Relaxed structures: amorphous Sb35As15Se45S5

A learned potential made each cell by melting and quenching, and DFT then relaxed it at 0 K.

A cell of the glass, with its volume free (15 As, 5 S, 35 Sb and 45 Se atoms), relaxed in r2SCAN+rVV10:
100
Lattice="14.4027 0 0 0 14.4027 0 0 0 14.4027" pbc="T T T"
Se 11.314 0.749 0.047
Se 2.77 3.72 0.204
Sb 9.482 6.354 0.256
Se 11.441 8.135 0.512
Sb 6.433 11.791 0.796
Se 10.576 4.148 0.946
Sb 4.954 3.028 1.434
Sb 1.676 0.505 1.535
As 7.95 9.818 1.841
S 2.679 6.835 1.864
Sb 6.097 6.871 1.989
Sb 10.506 10.696 2.017
Se 8.077 1.385 2.115
Sb 13.273 7.178 2.109
Sb 1.324 8.896 2.078
Se 4.241 10.211 2.47
Se 1.155 12.563 2.477
As 8.087 13.481 2.795
Se 13.948 1.447 2.919
Se 8.504 6.395 2.877
Se 4.693 14.131 3.111
Se 10.384 13.117 3.188
Se 5.169 4.818 3.339
Sb 0.567 3.934 3.625
As 5.331 8.643 3.995
Se 13.072 8.964 4.044
Se 7.401 9.865 4.197
Sb 3.459 12.11 4.202
As 10.672 9.134 4.281
Sb 11.426 5.232 4.368
Sb 1.131 0.408 4.963
As 5.604 1.065 5.036
Se 2.425 2.692 4.994
Se 2.081 6.447 5.016
As 7.345 13.726 5.148
Se 9.654 3.579 5.263
S 13.338 4.062 5.435
Sb 7.752 5.28 5.546
Se 1.739 9.798 5.659
Se 12.715 12.008 5.66
As 10.386 11.158 5.771
Sb 5.573 11.907 6.398
Se 9.256 14.333 6.357
Sb 3.808 5.24 6.583
Sb 11.354 7.119 6.609
Sb 0.652 7.737 6.813
Se 4.418 14.324 6.799
Se 14.272 0.928 7.138
Sb 1.208 11.856 7.13
As 12.252 13.964 7.107
Se 5.13 7.45 7.198
Se 7.241 2.594 7.368
Se 8.905 6.84 7.352
S 10.408 10.148 7.831
Se 3.553 11.236 8.289
S 12.348 5.599 8.401
Sb 7.973 10.177 8.415
Se 2.199 4.932 8.613
Sb 7.798 0.284 8.689
Sb 10.861 2.995 8.756
Sb 13.751 10.405 8.776
Sb 5.196 2.904 8.929
As 2.195 7.312 9.089
As 12.14 12.555 9.146
Sb 4.935 7.598 9.808
Se 2.406 0.351 9.949
Se 10.012 0.771 9.96
Sb 10.729 6.433 10.09
Se 12.975 2.394 10.23
Se 6.093 5.229 10.172
S 9.526 4.311 10.331
Se 7.967 11.947 10.331
Sb 4.231 12.943 10.283
Se 7.887 8.302 10.361
Se 6.241 1.639 10.819
Se 0.624 7.556 10.753
As 13.682 13.492 10.896
As 0.413 11.316 11.033
Sb 14.282 4.395 11.327
Se 11.344 10.231 11.3
As 2.797 11.055 11.549
Se 12.304 5.89 12.171
As 2.594 1.203 12.258
Sb 4.584 4.241 12.333
Sb 8.181 10.108 12.265
Sb 11.592 12.675 12.441
Sb 13.484 9.603 12.738
Se 4.198 6.803 12.763
Sb 11.475 3.08 13.099
Se 4.471 14.314 13.121
Se 5.73 10.16 13.223
As 0.898 14.138 13.463
Se 14.031 3.133 13.641
Sb 1.917 6.503 13.935
Sb 2.865 12.306 13.917
Sb 8.747 0.885 14.024
Se 6.573 4.001 14.027
Se 1.78 9.264 13.982
Se 8.67 12.655 13.971
Se 13.142 11.668 14.322

A cell of the glass, with its volume free (15 As, 5 S, 35 Sb and 45 Se atoms), relaxed in r2SCAN+rVV10:
100
Lattice="14.3692 0 0 0 14.3692 0 0 0 14.3692" pbc="T T T"
Se 10.134 3.148 0.02
Se 4.85 5.429 0.146
As 1.683 3.266 0.356
Se 3.563 10.371 0.605
Sb 13.763 12.043 0.59
Sb 13.783 6.733 0.798
Se 7.189 12.326 0.825
As 3.076 0.105 1.101
As 13.003 0.177 1.072
As 10.831 5.101 1.103
Sb 9.144 10.359 1.21
As 8.493 6.1 1.346
Sb 5.826 7.367 1.814
Sb 2.087 12.121 1.879
Se 6.345 2.306 1.997
Se 11.515 9.02 2.023
Sb 0.601 1.597 2.229
Sb 3.922 4.178 2.26
Se 2.065 6.222 2.506
Se 10.023 12.362 2.556
Sb 10.851 1.535 2.794
Sb 5.228 14.114 2.821
As 3.383 8.166 3.005
Sb 12.375 11.262 3.082
Se 12.941 3.041 3.213
Se 7.534 9.112 3.433
Sb 9.333 7.365 3.817
Se 5.683 5.478 3.879
Se 0.957 9.684 3.93
Se 9.524 3.623 4.001
S 3.863 1.28 4.305
Se 0.512 13.477 4.345
Sb 7.134 2.713 4.435
Se 4.205 12.018 4.42
Se 7.729 0.128 4.56
Sb 13.623 7.858 4.772
Se 11.213 14.25 4.896
Sb 4.35 7.373 5.464
As 13.315 0.538 5.729
Sb 2.839 13.912 5.695
Se 11.757 5.743 5.898
As 2.551 5.441 6.007
Se 8.087 6.527 6.066
Sb 0.795 10.883 6.282
Se 12.911 9.609 6.61
As 0.683 6.838 6.839
Sb 6.978 10.149 6.76
Sb 9.726 4.544 7.022
Sb 6.836 14.074 6.964
Se 1.346 1.985 7.14
Se 5.06 2.767 7.098
As 13.62 4.767 7.089
Se 2.85 9.213 7.223
Se 8.547 12.16 7.326
S 13.15 13.499 7.49
Sb 4.414 11.328 7.554
Sb 9.733 8.199 7.84
S 8.163 1.477 8.016
Se 11.659 2.55 8.428
Sb 6.582 4.223 8.581
Sb 2.903 5.495 8.696
S 5.241 6.253 8.78
Sb 3.148 2.634 8.991
Se 7.489 8.942 9.03
Sb 14.365 0.704 9.069
Se 10.02 6.062 9.236
Sb 10.062 0.593 9.399
Se 2.093 13.417 9.404
As 1.192 11.186 9.521
Sb 12.784 4.681 9.721
Se 11.059 9.921 9.696
Se 5.065 11.266 10.122
S 14.085 7.694 10.152
Se 0.625 3.503 10.455
Se 5.661 3.457 10.94
As 6.532 1.204 10.963
Se 3.463 8.402 10.984
Se 8.356 12.764 11.011
As 2.988 10.742 11.224
Sb 9.033 10.225 11.312
Se 8.845 1.823 11.445
Se 14.059 11.438 11.404
Sb 1.505 6.878 11.704
Sb 12.868 9.139 11.757
Se 11.814 14.179 11.839
Se 7.951 5.814 12.096
Se 0.649 0.163 12.446
Sb 2.437 2.036 12.395
As 13.07 1.354 13.239
Sb 9.56 13.61 13.18
As 3.878 14.19 13.158
Se 6.067 0.909 13.32
Se 10.642 11.158 13.335
Sb 5.559 11.244 13.53
Se 11.632 6.451 13.568
Sb 8.816 7.739 13.565
Se 6.243 8.664 13.622
Se 0.658 8.507 13.651
Se 14.253 4.559 13.789
Sb 7.43 4.131 14.054

A cell of the glass, with its volume free (15 As, 5 S, 35 Sb and 45 Se atoms), relaxed in r2SCAN+rVV10:
100
Lattice="14.3846 0 0 0 14.3846 0 0 0 14.3846" pbc="T T T"
Se 9.966 0.191 0.024
Sb 14.193 3.079 0.013
Sb 4.955 2.551 0.339
Se 13.756 10.176 0.296
Sb 7.418 14.019 0.327
Se 10.612 8.653 0.356
Se 4.014 0.05 0.47
Se 7.579 11.528 0.849
Se 3.154 9.209 1.322
Se 10.379 4.497 1.398
Se 13.368 6.894 1.502
Sb 0.578 12.94 1.471
Se 6.878 5.159 1.664
Sb 3.316 6.723 1.991
As 10.994 12.07 2.025
Sb 12.845 4.499 2.293
Se 0.886 0.905 2.582
Sb 9.969 9.66 2.658
Se 7.421 0.706 2.756
Se 4.138 2.997 2.854
Sb 3.442 0.542 3.026
Se 6.557 8.611 2.956
Sb 4.595 10.373 3.19
Se 13.044 12.203 3.296
Sb 8.681 4.237 3.373
As 5.64 6.456 3.406
Sb 14.112 9.727 3.692
Se 11.351 0.955 3.85
S 11.786 8.865 4.108
Se 2.101 11.814 4.109
Sb 9.262 13.767 4.091
As 1.982 7.29 4.213
Se 8.937 6.685 4.282
As 3.603 8.844 5.238
As 2.63 5.188 5.325
Se 14.046 2.969 5.389
Sb 11.13 6.355 5.69
Sb 1.632 1.392 5.977
Sb 5.964 0.276 6.1
As 0.299 5.173 6.134
Se 6.002 12.016 6.13
Se 8.512 0.768 6.23
Se 5.884 3.548 6.202
Se 14.119 9.858 6.273
Se 14.374 13.814 6.318
Sb 12.011 0.631 6.378
Se 8.682 9.535 6.375
Sb 2.14 10.786 6.46
As 5.217 7.687 6.59
Se 11.185 12.483 6.601
Se 10.05 4.175 6.721
Sb 7.772 5.407 7.214
As 3.632 6.087 7.412
As 10.454 8.36 7.539
Se 1.714 7.466 8.103
Sb 7.524 11.144 8.096
S 2.064 2.097 8.322
Sb 9.509 13.271 8.414
As 5.315 3.038 8.489
Se 5.836 0.645 8.652
S 12.713 6.238 8.705
Sb 0.575 5.218 8.804
Se 9.362 6.977 9.19
Se 12.799 2.453 9.391
Se 7.334 4.059 9.416
Se 2.896 12.975 9.412
Sb 0.727 0.327 9.48
Sb 12.395 10.273 9.56
Sb 11.175 4.635 9.756
Sb 6.783 8.167 10.134
Se 10.122 11.242 10.176
Se 3.639 5.88 10.604
Sb 1.634 10.966 10.693
Se 4.531 9.465 10.793
S 9.324 1.917 11.045
Se 13.676 12.111 10.969
Sb 11.621 1.048 11.221
Sb 2.747 3.228 11.471
Se 12.173 8.543 11.627
Se 6.324 12.734 11.632
Se 5.093 2.135 11.671
Sb 6.262 5.656 11.723
Sb 3.833 13.842 11.899
Se 1.215 0.944 11.965
Se 8.002 9.408 12.155
As 11.919 5.261 12.341
Sb 3.344 7.697 12.37
As 14.364 5.027 12.509
Se 8.832 5.796 12.685
As 14.281 8.918 12.665
Se 2.528 11.666 13.008
As 11.79 2.96 13.117
Sb 5.811 10.684 13.102
Sb 9.18 2.521 13.487
S 5.31 7.082 13.675
Sb 11.813 11.721 13.856
Se 2.802 3.863 14.025
As 0.549 6.863 14.047
Sb 8.211 7.686 14.308
Se 13.204 13.925 14.287

A cell of the glass, with its volume free (15 As, 5 S, 35 Sb and 45 Se atoms), relaxed in r2SCAN+rVV10:
100
Lattice="14.29 0 0 0 14.29 0 0 0 14.29" pbc="T T T"
Se 9.594 8.038 0.046
Se 10.503 0.839 0.895
Sb 8.103 1.961 0.855
Se 14.21 4.865 0.917
S 2.81 4.122 1.185
Sb 3.63 9.559 1.192
Se 0.892 10.941 1.185
As 5.06 4.066 1.287
As 5.889 7.963 1.399
Se 8.113 11.269 1.531
Sb 13.208 12.807 1.484
Sb 10.826 9.737 1.64
Sb 5.879 13.278 1.672
Se 10.433 4.84 1.801
Se 12.838 7.923 1.793
Se 3.595 0.546 1.857
Se 1.975 7.445 2.735
As 13.195 1.927 2.849
As 5.091 6.056 2.813
As 7.331 0.91 3.138
As 14.123 4.215 3.205
Sb 5.029 2.236 3.344
As 0.096 8.908 3.379
Se 4.039 10.862 3.407
Se 7.291 5.39 3.491
Sb 6.876 9.571 3.479
Se 12.521 11.524 3.646
Sb 2.36 12.988 3.713
Sb 11.951 5.734 3.811
Sb 10.677 2.209 3.886
Se 9.387 8.985 4.264
Se 0.21 1.096 4.705
Sb 9.639 11.693 4.653
Se 3.486 4.978 5.273
Sb 2.463 7.452 5.361
Se 4.165 13.79 5.372
Se 14.138 7.471 5.516
Se 10.594 0.25 5.61
S 11.688 3.79 5.577
Sb 13.031 13.362 5.825
Se 5.947 8.13 5.898
Se 7.994 2.757 5.974
Se 7.313 11.733 5.999
Sb 6.782 5.452 6.052
Se 1.257 11.725 6.097
Sb 2.709 2.798 6.53
Se 9.271 6.259 6.461
Se 11.13 11.207 6.815
Sb 7.874 9.474 7.19
Sb 6.495 1.005 7.325
Sb 2.321 13.727 7.358
Sb 9.814 3.959 7.549
Sb 4.148 10.266 7.582
Se 1.145 4.021 8.153
Se 4.715 2.611 8.307
Sb 13.228 2.568 8.405
Sb 11.921 7.921 8.392
Se 13.615 14.274 8.448
Se 2.773 8.315 8.686
As 9.874 12.077 8.713
Sb 4.734 6.583 8.788
Sb 10.19 0.463 9.075
Se 3.632 12.361 9.084
As 6.296 10.261 9.204
Se 7.774 5.062 9.286
Se 11.813 5.467 9.303
Se 7.616 0.733 9.662
S 9.958 8.733 9.672
Se 13.737 8.64 10.136
As 11.821 11.798 10.207
As 6.412 8.069 10.29
Se 2.234 1.347 10.441
Se 3.993 5.125 10.818
Se 13.206 2.769 11.002
Sb 9.827 5.858 11.133
Sb 7.033 3.638 11.354
Sb 0.031 6.399 11.389
As 11.227 13.873 11.428
Sb 0.011 0.414 11.521
As 10.812 9.877 11.5
Sb 4.173 0.204 11.71
Se 9.653 3.343 11.847
Se 8.668 10.958 11.771
Se 1.608 11.63 11.762
S 4.913 8.647 11.869
Se 12.093 6.387 12.896
Sb 4.647 6.49 13.007
Se 7.151 5.67 13.057
Se 1.504 7.706 13.099
S 4.34 2.162 13.21
Sb 2.116 3.201 13.22
Sb 0.079 10.001 13.155
As 2.744 12.913 13.494
Sb 9.69 13.075 13.54
Se 6.838 0.084 13.736
Sb 7.559 9.564 13.839
Se 4.761 11.525 13.834
Se 0.661 1.12 13.971
As 11.832 11.47 13.97
Sb 11.998 3.997 14.17

A cell of the glass, with its volume free (15 As, 5 S, 35 Sb and 45 Se atoms), relaxed in r2SCAN+rVV10:
100
Lattice="14.364 0 0 0 14.364 0 0 0 14.364" pbc="T T T"
Sb 12.718 4.58 0.091
Se 4.812 11.08 0.098
As 0.749 6.63 0.449
Sb 2.365 8.904 0.566
Se 1.361 13.784 1.308
Sb 11.805 0.941 1.537
Se 11.797 9.429 1.459
Sb 13.83 11.967 1.507
Se 9.727 13.702 1.626
Se 4.246 0.769 1.782
As 8.733 6.658 1.822
Sb 6.98 8.738 1.777
Se 14.286 2.795 1.963
Sb 2.184 5.164 2.222
Se 11.695 5.566 2.248
Se 4.007 7.09 2.631
Sb 4.01 12.635 2.557
Se 5.932 3.982 2.703
As 0.941 10.092 2.737
Sb 6.566 1.407 2.797
As 13.381 8.473 2.989
As 8.15 4.713 3.3
S 6.442 12.548 3.309
Se 10.826 2.034 3.629
Sb 1.084 0.506 3.745
Sb 12.824 3.827 3.872
Se 8.429 9.772 3.856
As 9.55 7.597 4.007
Sb 10.845 11.341 4.108
As 13.416 13.024 4.079
Se 0.627 6.01 4.282
Sb 2.931 8.029 4.909
Se 2.767 13.183 5.015
As 7.642 6.385 5.055
As 12.604 9.588 5.09
Se 5.603 1.243 5.196
Sb 0.746 11.306 5.262
Se 4.893 9.709 5.353
Sb 6.377 13.165 5.699
S 8.761 13.902 5.739
Sb 1.884 4.281 5.892
Se 14.126 1.588 6.216
Se 11.184 5.48 6.163
As 3.947 6.002 6.43
Se 8.435 3.277 6.537
As 9.955 12.127 6.537
Sb 11.575 1.446 6.68
As 8.935 5.573 7.074
Sb 12.106 7.79 7.155
Sb 6.1 8.549 7.344
S 9.767 8.536 7.288
Se 1.17 8.381 7.375
As 12.009 13.221 7.393
Sb 5.398 3.321 7.54
Se 3.062 2.101 7.79
Se 0.285 4.967 7.834
Se 7.148 10.839 7.972
Se 1.363 12.55 8.259
As 8.781 1.993 8.615
Sb 2.805 6.786 8.748
S 11.941 2.657 8.836
Se 12.926 10.315 8.771
Se 6.521 1.294 8.936
Sb 0.003 2.575 8.904
Sb 3.864 12.906 8.939
Se 4.39 8.816 9.247
Sb 9.341 10.091 9.194
Sb 1.111 10.14 9.329
Se 5.496 5.028 9.559
Se 11.106 13.451 9.635
Sb 3.562 1.139 10.284
Se 9.026 3.702 10.336
Se 8.299 8.147 10.606
Sb 12.602 5.809 10.73
Sb 12.901 11.968 10.861
Se 3.632 11.459 11.037
Se 0.17 7.518 11.164
Sb 6.603 3.53 11.375
Se 7.335 11.595 11.423
Se 1.406 0.485 11.537
Se 13.849 3.682 11.528
Sb 11.06 1.701 12.011
Se 11.343 10.284 12.146
Se 8.758 0.515 12.278
As 7.005 9.353 12.253
Se 5.116 0.209 12.62
Sb 2.014 5.706 12.561
Se 3.853 7.615 12.555
Se 7.48 5.496 12.846
Se 11.215 6.247 12.937
Sb 2.897 13.107 12.915
Se 12.349 13.929 13.094
Sb 13.06 8.675 13.41
Se 0.778 10.427 13.435
Sb 9.943 12.848 13.539
Sb 6.617 12.708 13.699
Se 3.866 4.158 14.052
Sb 5.412 6.197 14.222
Se 8.558 9.446 14.185
S 10.789 2.776 14.334

A cell of the glass, with its volume free (15 As, 5 S, 35 Sb and 45 Se atoms), relaxed in r2SCAN+rVV10:
100
Lattice="14.4359 0 0 0 14.4359 0 0 0 14.4359" pbc="T T T"
As 3.507 1.835 0.146
Se 14.305 11.23 0.226
S 0.394 0.491 0.31
Sb 2.348 5.767 0.398
S 8.251 7.809 0.401
As 5.639 2.994 0.724
As 12.93 4.44 0.985
S 6.749 0.41 1.248
Sb 2.563 9.467 1.199
As 8.871 1.233 1.48
Se 11.636 8.919 1.682
Se 9.797 13.425 1.836
Se 5.094 9.354 2.004
As 10.69 4.679 2.099
Se 14.152 6.232 2.073
Sb 9.107 9.292 2.179
Se 2.32 3.915 2.432
Sb 7.728 5.572 2.381
Sb 7.35 12.764 2.482
Sb 0.772 0.323 2.764
As 5.168 6.017 3.037
Se 2.249 11.391 2.979
Se 13.342 2.094 3.171
Sb 4.822 3.41 3.282
As 14.357 10.807 3.46
Se 13.385 13.056 3.492
As 10.259 2.944 3.868
As 11.173 6.34 3.855
Se 1.753 7.91 3.94
As 8.898 7.338 4.041
Se 7.94 3.684 4.27
Sb 1.072 5.387 4.31
Se 7.149 13.88 4.832
Sb 5.521 6.732 5.591
Sb 9.618 13.811 5.614
Se 1.479 2.038 5.735
As 10.699 4.656 5.666
Sb 13.36 1.795 5.804
Sb 3.348 8.881 5.8
As 0.001 10.467 5.965
Sb 13.223 8.046 6.11
Se 3.633 4.96 6.162
Se 10.949 9.336 6.239
Sb 3.901 12.789 6.168
Se 12.991 4.323 6.385
As 12.16 11.439 6.378
Se 6.648 10.133 6.634
Se 9.754 1.629 6.896
Sb 7.56 5.271 7.307
Se 1.693 12.938 7.534
Se 5.097 0.165 7.651
Se 9.067 12.354 7.734
Se 6.218 3.172 7.873
As 4.799 10.978 7.931
Se 2.3 8.056 8.012
Sb 2.004 1.019 8.182
Sb 7.855 8.721 8.518
Sb 3.31 5.647 8.704
Se 12.744 11.77 8.69
S 13.98 1.022 8.76
Sb 7.932 1.459 8.833
Se 6.079 6.861 8.904
Se 1.002 4.425 9.012
Sb 13.829 8.411 8.977
As 5.959 12.831 9.155
Sb 10.829 13.457 9.293
Sb 10.716 6.313 9.631
Se 9.47 3.137 10.086
Se 11.476 8.725 10.117
Se 6.85 10.146 10.453
S 4.408 12.838 10.807
Sb 0.242 6.184 10.854
Se 0.796 10.634 10.872
Sb 3.182 9.557 11
Sb 14.205 1.653 11.122
Se 2.177 0.804 11.288
Sb 7.587 4.49 11.299
Se 8.818 6.835 11.309
Se 12.192 4.882 11.378
Se 5.928 1.801 11.62
Se 9.72 12.772 11.592
Se 2.852 7.104 11.68
Se 13.328 13.603 11.814
Sb 8.987 10.309 11.961
Sb 3.473 3.05 12.161
Sb 5.959 13.816 12.507
Sb 1.299 12.413 12.712
Sb 9.22 1.564 13.253
Se 1.038 4.203 13.311
Se 13.808 7.784 13.389
Se 3.602 10.674 13.457
Se 8.779 4.085 13.61
Sb 11.705 6.203 13.63
Sb 12.298 9.845 13.729
Se 11.73 2.004 13.79
Se 7.43 11.15 13.906
Se 4.865 5.007 13.99
Sb 6.112 8.889 14.087
Se 4.019 13.976 14.283
Sb 12.596 14.022 14.349
